Relaxed structures: amorphous Al58Si35Ba7 oxide

A learned potential made each cell by melting and quenching, and DFT then relaxed it at 0 K.

A cell of the glass, with its volume free (Al22Ba3O62Si13), relaxed in r2SCAN+rVV10:
100
Lattice="10.8613 0 0 0 10.8613 0 0 0 10.8613" pbc="T T T"
O 7.857 7.467 0.096
O 9.981 10.756 0.158
Al 6.422 1.106 0.305
O 1.064 4.286 0.414
Al 3.887 0.878 0.529
O 2.585 6.547 0.475
O 9.367 3.666 0.721
O 5.364 10.688 0.859
Al 10.338 5.053 1.19
O 4.648 8.104 1.219
O 9.73 8.393 1.264
O 7.278 1.757 1.629
Al 2.172 5.141 1.613
Si 3.213 7.515 1.604
Si 10.017 9.988 1.617
O 2.815 0.594 1.833
Al 8.218 7.528 1.875
Al 8.691 2.753 1.98
O 2.309 8.821 1.953
Al 5.599 9.321 2.065
O 3.061 3.801 2.177
O 8.904 5.978 2.34
O 0.466 10.382 2.462
O 0.591 5.335 2.577
O 6.966 8.364 2.635
Si 2.07 10.277 2.615
O 8.829 10.375 2.637
O 3.039 6.452 2.827
O 7.612 3.725 3
O 9.672 1.904 3.132
O 4.829 1.975 3.263
Al 6.542 2.367 3.399
O 5.132 10.023 3.565
Al 3.647 3.281 3.665
Si 8.992 0.631 3.842
Al 8.265 5.145 3.769
Al 4.29 0.53 4.245
O 2.655 10.396 4.166
O 7.416 1.012 4.253
Al 0.222 5.647 4.257
O 4.278 4.76 4.53
Al 3.253 6.213 4.531
O 9.715 4.452 4.717
O 7.003 5.878 4.651
O 10.164 7.045 4.725
O 2.75 2.274 4.827
O 9.653 0.083 5.178
O 6.298 3.094 5.151
O 1.698 5.704 5.249
O 3.722 7.744 5.166
Ba 6.327 8.408 5.29
Al 5.849 4.761 5.365
Al 2.691 9.14 5.532
O 1.028 8.797 5.727
O 5.145 0.787 5.81
Al 6.876 1.578 5.922
Si 10.633 7.882 6.035
O 0.328 2.706 6.056
Si 9.732 3.45 6.08
Si 1.973 2.584 6.231
O 8.521 2.415 6.345
O 9.354 8.686 6.619
Al 9.187 10.42 6.753
O 2.494 3.919 6.919
O 5.635 5.525 6.878
O 3.376 9.893 6.902
O 7.443 0.143 7.031
Al 1.879 5.53 7.176
O 0.34 6.774 7.208
O 2.364 1.364 7.283
Al 4.212 0.56 7.352
O 9.597 4.455 7.363
O 3.313 6.229 7.983
O 4.861 2.13 8.093
O 9.693 0.138 8.341
Si 4.862 5.756 8.251
Al 10.208 5.794 8.303
O 5.261 10.386 8.42
Si 6.829 10.511 8.532
O 0.914 4.963 8.748
O 7.483 9.078 8.776
Al 1.804 1.058 8.948
O 8.774 6.643 8.915
O 5.581 7.029 8.983
Ba 8.955 2.613 9.193
O 5.205 4.485 9.241
O 1.116 10.342 9.216
Al 7.209 7.457 9.267
Ba 3.313 8.68 9.26
O 0.698 2.372 9.4
Si 4.523 3.012 9.382
Si 10.431 10.186 9.527
O 10.204 8.6 9.567
O 7.26 0.727 9.697
O 2.983 3.412 9.706
O 3.213 0.639 9.843
Si 1.426 3.79 9.792
Si 9.462 7.477 10.428
O 10.357 6.211 10.743
O 5.052 2.233 10.793

A cell of the glass, with its volume free (Al22Ba2O63Si14), relaxed in r2SCAN+rVV10:
101
Lattice="11.076 0 0 0 11.076 0 0 0 11.076" pbc="T T T"
O 1.335 3.597 0.445
Si 1.178 5.178 0.636
O 10.651 5.567 0.577
Si 8.008 10.259 0.672
O 7.163 0.526 0.923
O 0.089 1.253 0.999
O 4.173 5.081 1.117
Si 6.517 7.426 1.065
O 2.673 7.955 1.236
Al 3.825 0.877 1.325
O 6.835 9.066 1.305
O 1.459 10.204 1.366
O 9.254 9.956 1.595
Ba 10.698 8.071 1.707
O 5.052 2.067 1.812
Al 3.573 6.555 1.783
O 4.034 10.193 1.791
O 7.616 6.528 1.888
O 5.133 7.601 1.939
Si 0.987 0.541 2.069
O 1.76 5.685 2.08
Si 2.614 9.295 2.058
Al 4.684 3.841 2.174
O 2.47 1.313 2.368
Al 6.643 1.296 2.351
Al 5.503 9.4 2.55
O 6.154 4.458 2.836
O 7.849 2.169 3.215
Si 7.113 5.665 3.216
O 5.99 11.01 3.32
O 3.342 3.575 3.373
O 0.432 0.214 3.499
Al 2.383 5.036 3.602
O 2.232 9.007 3.595
O 3.586 6.351 3.698
O 8.395 5.038 4.033
Al 3.114 1.912 4.161
O 6.505 6.784 4.226
O 5.043 8.977 4.279
O 10.419 2.434 4.427
Si 8.783 1.923 4.466
O 0.962 4.706 4.535
Al 4.837 7.209 4.626
O 3.306 0.141 4.668
O 9.01 0.374 4.849
Al 5.007 10.762 4.806
Al 10.78 0.466 5.037
O 4.793 2.145 4.959
Al 2.164 9.877 5.126
O 1.724 2.201 5.206
Si 0.564 3.3 5.157
Si 7.993 4.446 5.498
O 8.357 2.876 5.716
O 6.389 4.383 5.667
O 0.466 10.047 5.692
Si 5.229 3.299 5.978
Ba 7.591 8.861 6.053
O 4.784 6.902 6.348
O 5.817 10.878 6.322
O 4.033 4.306 6.394
O 8.761 5.361 6.585
O 2.874 9.285 6.616
O 0.124 3.626 6.738
O 10.636 0.944 6.877
Si 4.311 5.687 7.268
O 5.646 2.542 7.425
Al 10.931 10.315 7.37
Al 10.04 4.75 7.535
Al 5.307 0.797 7.617
O 9.5 9.466 7.738
Al 10.865 2.271 7.908
O 2.968 5.82 8.058
Si 2.237 9.234 8.113
O 3.495 0.885 8.211
O 7.605 7.68 8.327
O 9.403 3.245 8.375
O 5.617 5.299 8.367
O 1.347 7.937 8.359
O 1.21 10.459 8.413
O 10.969 5.629 8.715
Al 1.6 6.35 8.907
Al 5.445 3.562 8.975
O 5.575 0.037 9.19
Al 6.925 6.348 9.157
Al 8.773 8.759 9.168
O 0.882 2.218 9.308
O 3.437 9.43 9.26
Al 2.699 2.06 9.397
Si 4.01 10.908 9.447
O 3.877 3.264 9.532
O 8.416 5.258 9.631
O 6.945 3.163 9.745
Si 8.478 3.565 9.749
Al 9.961 6.104 10.152
O 8.113 9.977 10.185
O 9.691 7.766 10.281
O 1.847 6.07 10.572
O 3.339 0.761 10.683
O 6.339 6.926 10.666
O 9.482 3.054 10.86
Al 0.066 2.556 11.003

A cell of the glass, with its volume free (Al22Ba3O62Si13), relaxed in r2SCAN+rVV10:
100
Lattice="10.8347 0 0 0 10.8347 0 0 0 10.8347" pbc="T T T"
O 5.393 4.685 0.045
O 10.133 3.754 0.3
Ba 3.668 6.671 0.343
O 1.977 4.301 0.428
O 3.401 0.167 0.501
O 0.04 6.019 0.643
Si 6.711 5.406 0.658
O 2.111 8.755 0.696
Al 6.604 8.432 0.849
O 8.31 8.322 0.929
O 5.111 2.049 1.093
Si 0.531 4.487 1.15
O 6.108 6.794 1.227
Al 0.74 7.69 1.177
Ba 8.053 1.841 1.331
O 9.649 10.5 1.264
Si 3.893 1.139 1.706
O 7.184 4.399 1.89
Si 9.175 9.112 1.991
O 6.095 9.595 1.992
O 2.684 2 2.315
O 1.914 6.959 2.364
O 10.484 8.231 2.481
O 0.498 3.852 2.617
O 4.598 0.524 3.062
Al 1.701 2.869 3.438
Si 5.911 10.385 3.362
Si 7.159 4.803 3.473
O 8.617 9.272 3.517
O 2.236 9.49 3.459
Si 2.361 7.875 3.642
O 7.183 0.576 3.664
O 8.098 6.045 3.771
O 5.617 5.041 3.959
O 3.763 7.301 4.169
O 7.618 3.443 4.252
Al 10.265 8.4 4.344
O 2.631 3.863 4.483
O 1.115 1.512 4.62
Al 8.641 10.714 4.63
O 5.571 9.601 4.702
Al 1.502 10.434 4.749
Ba 5.046 2.547 4.766
O 1.121 7.667 4.796
O 10.568 10.113 4.776
Al 4.945 6.331 4.947
O 9.276 1.508 5.125
Al 8.159 6.522 5.457
O 6.422 7.147 5.643
Al 8.579 3.255 5.72
O 9.497 7.568 5.65
Si 10.769 1.737 5.78
O 10.477 3.332 6.082
Al 2.523 4.479 6.072
Al 6.369 8.922 6.08
O 7.879 10 6.069
O 2.382 10.133 6.182
O 8.709 5.039 6.282
O 4.072 5.41 6.266
Al 1.29 7.345 6.538
O 1.081 5.522 6.62
O 2.966 3.041 7.006
O 2.96 7.63 7.044
O 7.738 2.617 7.094
Al 10.284 4.87 7.092
O 0.23 0.989 7.16
O 5.083 9.241 7.411
O 5.337 1.897 7.458
Al 3.267 9.39 7.459
Al 3.802 6.293 7.797
O 0.618 8.317 7.799
Al 8.163 9.914 7.805
O 7.259 8.389 7.867
Si 3.829 2.103 7.976
O 3.062 0.723 8.203
Si 6.864 1.861 8.186
O 7.271 0.357 8.48
Al 1.346 0.957 8.478
O 9.995 4.24 8.72
O 5.152 6.884 8.681
Si 5.823 8.35 8.657
O 9.781 6.692 8.837
O 2.809 5.359 8.867
O 9.507 9.593 8.863
Si 10.387 8.164 8.968
O 1.216 2.599 9.201
O 3.177 9.2 9.237
O 3.877 2.874 9.45
O 6.712 2.569 9.641
Al 10.345 2.791 9.648
Al 2.381 3.879 9.625
O 1.142 10.732 9.917
O 9.684 1.259 9.98
Al 9.597 5.454 10.088
O 5.923 8.881 10.153
Al 10.212 10.44 10.387
Al 5.287 3.019 10.51
O 7.94 5.505 10.508
O 10.732 8.501 10.539
Si 2.511 9.912 10.51

A cell of the glass, with its volume free (Al22Ba3O62Si13), relaxed in r2SCAN+rVV10:
100
Lattice="10.7203 0 0 0 10.7203 0 0 0 10.7203" pbc="T T T"
Al 10.158 4.176 0.071
Al 7.789 0.731 0.184
O 4.051 7.343 0.223
Al 4.719 8.975 0.199
Ba 2.581 2.52 0.451
Al 5.618 6.532 0.565
O 8.791 7.689 0.808
O 9.189 10.281 0.779
O 0.857 4.708 1.018
O 6.176 8.299 0.971
O 3.766 10.222 1.018
O 8.94 3.895 1.305
Al 10.592 0.368 1.363
O 7.936 1.551 1.789
O 10.607 2.005 1.988
Ba 6.17 3.498 2.006
Al 7.524 7.753 2.047
Si 9.094 2.582 2.246
O 6.496 6.177 2.237
O 1.691 6.76 2.227
Si 1.126 5.261 2.486
Si 3.67 10.276 2.618
O 7.77 9.457 2.882
O 0.045 10.271 2.886
O 2.635 0.762 3.019
O 8.942 7.343 3.238
O 2.996 8.919 3.174
O 5.164 10.416 3.238
O 2.194 4.268 3.271
Al 9.529 9.022 3.432
Si 2.105 7.664 3.56
O 10.685 5.127 3.675
O 8.729 2.959 3.764
Si 6.446 9.624 3.891
Al 1.149 0.544 3.951
O 4.982 4.88 4.035
Al 6.125 6.271 4.119
O 0.659 8.112 4.111
O 6.086 8.051 4.149
Al 9.327 6.177 4.437
Al 3.338 5.031 4.523
O 2.901 6.701 4.542
O 0.788 2.092 4.792
Al 0.846 3.845 4.776
O 7.696 5.58 4.901
O 6.904 10.583 5.105
O 9.382 9.328 5.15
Al 8.802 2.875 5.473
O 0.913 10.429 5.483
O 2.263 4.357 5.788
Al 0.197 8.6 5.751
O 10.07 6.828 5.939
Al 8.405 10.541 5.94
O 10.08 4.056 5.952
O 9.347 1.337 6.125
O 7.239 3.276 6.205
O 5.664 6.206 6.205
Al 0.455 1.124 6.443
O 4.371 2.304 6.537
Al 7 5.047 6.548
O 3.934 8.234 6.89
O 3.107 10.665 6.913
Al 10.088 5.49 7.078
O 1.329 8.463 7.066
Al 5.965 2.555 7.207
O 1.848 2.224 7.315
Si 5.102 7.242 7.33
Si 3.335 1.46 7.417
Si 2.741 9.163 7.445
Al 2.005 4.053 7.537
O 8.369 9.863 7.476
O 8.325 5.488 7.721
O 6.377 8.093 7.807
O 0.834 5.26 7.933
O 6.276 1.112 8.083
O 5.839 4.134 8.087
O 0.242 0.469 8.152
Si 7.586 8.919 8.422
O 4.48 6.319 8.509
O 3.226 4.118 8.794
O 8.641 7.727 8.927
O 3.854 1.383 9.006
Si 4.69 4.795 9.079
O 2.499 9.304 9.063
Si 5.355 0.649 9.329
Si 8.272 6.158 9.302
Al 0.945 10.031 9.323
Al 10.415 1.596 9.43
O 5.133 9.789 9.413
O 0.401 3.125 9.751
O 8.793 1.683 9.859
O 9.607 5.532 9.891
O 7.726 9.683 9.882
O 6.875 6.071 10.033
Ba 1.759 6.762 9.962
O 10.634 8.815 9.973
O 0.82 0.567 10.605
Si 9.107 8.889 10.556
O 6.043 1.202 10.7
O 4.855 4.75 10.713

A cell of the glass, with its volume free (Al22Ba2O61Si13), relaxed in r2SCAN+rVV10:
98
Lattice="11.0266 0 0 0 11.0266 0 0 0 11.0266" pbc="T T T"
Al 10.193 3.435 0.288
O 4.012 6.578 0.288
O 8.75 7.226 0.325
Al 4.112 1.887 0.41
O 7.066 0.01 0.556
Al 3.499 9.939 0.722
O 8.397 3.17 0.831
O 6.317 7.782 0.842
Al 8.855 0.001 0.883
Si 6.781 3.641 0.946
O 5.804 2.328 1.019
O 0.581 2.564 1.007
Al 0.508 5.798 1.151
O 4.5 0.271 1.281
Al 1.607 1.059 1.344
O 9.574 9.554 1.322
Si 4.917 7.209 1.428
O 0.15 7.432 1.363
Si 9.686 7.983 1.441
O 1.967 10.295 1.526
O 2.966 2.351 1.755
O 2.007 5.239 1.801
Al 6.083 0.624 1.942
O 10.354 4.651 1.983
O 4.163 8.623 1.981
O 9.347 1.17 2.088
Al 1.744 3.541 2.075
O 6.955 4.063 2.549
Al 8.293 2.583 2.625
O 5.112 6.231 2.715
O 0.866 0.804 3.014
O 9.209 7.685 3.03
O 7.07 1.479 3.245
O 6.16 10.318 3.198
Al 1.65 10.23 3.254
Al 4.626 9.523 3.492
Si 10.562 4.219 3.581
Al 10.267 0.962 3.655
O 1.085 3.761 3.746
Al 6.178 5.217 3.732
O 9.563 2.945 3.791
O 0.585 9.135 4.025
O 3.218 10.418 4.003
O 9.074 10.529 4.049
Ba 2.874 6.115 4.248
Al 9.926 9.017 4.28
Al 7.401 0.075 4.368
O 10.202 5.55 4.426
O 7.571 5.993 4.382
Si 8.991 6.669 4.41
O 4.904 8.436 4.826
O 5.102 4.659 5.02
O 10.764 1.097 5.349
O 9.334 7.851 5.438
O 6.497 10.45 5.812
O 8.124 1.184 5.866
Ba 3 0.978 6.1
Si 5.569 9.094 6.158
Si 9.643 1.585 6.386
O 5.644 2.193 6.633
Al 5.18 3.892 6.629
O 9.696 3.141 6.716
O 6.374 7.939 6.91
Al 6.728 0.889 6.979
O 4.5 9.826 7.113
O 3.556 3.686 7.299
O 9.865 0.762 7.779
O 5.8 5.124 7.859
O 0.137 5.061 8.079
Al 5.67 6.918 8.073
Al 9.838 3.946 8.217
O 2.607 10.643 8.364
O 1.999 2.079 8.515
O 6.976 0.47 8.638
O 4.142 7.594 8.614
Si 3.118 3.277 8.804
Al 3.943 9.51 8.784
O 8.411 4.45 8.951
Si 1.946 0.67 9.343
Si 10.12 1.081 9.322
Al 6.888 4.989 9.296
Si 0.976 5.365 9.385
O 2.338 4.49 9.522
O 6.833 6.79 9.451
O 10.252 2.713 9.584
O 1.466 6.841 9.725
O 0.448 0.333 9.787
O 4.21 2.722 9.854
O 7.592 9.185 9.934
O 5.157 10.203 9.915
Si 6.73 10.584 9.948
Al 3.093 7.306 10.052
O 9.043 0.531 10.31
O 3.04 9.02 10.352
O 0.006 4.954 10.691
Si 7.381 7.76 10.652
O 2.658 0.858 10.793
O 6.307 4.666 10.893

A cell of the glass, with its volume free (Al22Ba3O62Si13), relaxed in r2SCAN+rVV10:
100
Lattice="10.8386 0 0 0 10.8386 0 0 0 10.8386" pbc="T T T"
O 0.429 0.687 0.127
O 5.458 2.79 0.592
Al 7.665 7.777 0.606
Si 4.946 8.338 0.577
Si 4.603 4.125 0.733
Si 8.332 0.087 0.964
O 8.377 9.346 1.046
O 3.082 3.724 1.145
Si 2.326 9.661 1.251
O 3.82 9.055 1.494
O 6.987 0.704 1.579
O 8.101 3.355 1.569
Al 8.902 4.853 1.588
O 0.123 6.478 1.642
O 7.995 6.351 1.715
O 5.952 7.628 1.657
Al 6.674 2.421 1.769
O 1.039 8.942 1.84
O 2.354 0.273 1.888
O 9.552 0.751 1.918
Al 0.652 0.866 1.894
O 5.167 5.108 1.875
O 0.883 2.583 2.047
Si 2.338 3.183 2.502
Al 6.462 6.044 2.48
Al 10.768 7.954 2.695
Al 0.559 5.435 3.014
O 9.805 4.731 3.153
O 6.07 2.509 3.434
O 1.903 4.49 3.406
O 3.149 2.283 3.553
O 9.412 8.475 3.563
Ba 4.723 0.354 3.744
Al 9.455 0.981 3.658
O 0.281 0.284 3.769
O 7.11 5.061 3.873
O 0.867 6.92 3.916
Al 8.729 4.163 4.453
O 8.277 0.113 4.604
O 9.216 2.413 4.636
Al 6.013 3.804 4.56
O 1.8 9.031 4.902
Al 8.799 9.272 4.96
Si 0.709 10.272 5.151
O 4.586 4.529 5.282
Si 1.564 7.451 5.311
O 5.24 7.2 5.532
O 2.826 6.464 5.645
Al 7.99 1.492 5.844
Ba 2.086 3.041 5.785
O 7.323 3.396 5.794
O 9.366 4.946 5.93
O 7.468 8.613 5.857
O 10.232 9.728 5.879
O 1.497 0.494 6.047
O 6.309 1.038 6.045
Si 4.322 5.946 6.026
O 0.474 7.26 6.439
Si 6.525 7.525 6.507
O 3.9 0.879 6.801
O 7.148 6.11 6.813
Al 7.89 4.596 6.959
Al 10.369 5.945 6.975
Si 5.394 1.188 7.367
Al 2.53 10.83 7.388
O 8.8 1.05 7.514
O 4.752 5.555 7.62
O 0.587 4.729 7.653
O 2.582 9.193 7.889
O 5.424 2.696 7.955
O 5.826 8.001 7.966
O 9.393 6.752 8.187
O 2.761 3.772 8.387
O 5.854 0.11 8.465
Al 4.47 3.969 8.524
O 2.586 6.432 8.474
O 8.25 4.324 8.6
O 8.214 9.369 8.641
Si 8.93 0.006 8.732
O 1.713 0.868 8.693
Si 1.803 5.06 8.719
Al 6.408 9.406 8.875
O 10.478 10.07 8.977
Al 2.362 8.029 9.147
Al 9.861 8.264 9.055
Al 5.228 6.522 9.175
Al 8.403 5.858 9.488
Ba 10.28 2.919 9.747
O 0.648 7.7 9.676
Si 1.041 10.734 9.748
O 6.846 6.586 9.99
O 4.699 4.862 10.051
O 8.587 0.641 10.209
O 1.122 5.063 10.185
O 4.102 7.575 10.204
O 2.128 9.637 10.412
O 9.182 7.444 10.48
O 6.086 9.132 10.573
Al 10.832 6.36 10.728
O 9.491 5.072 10.769
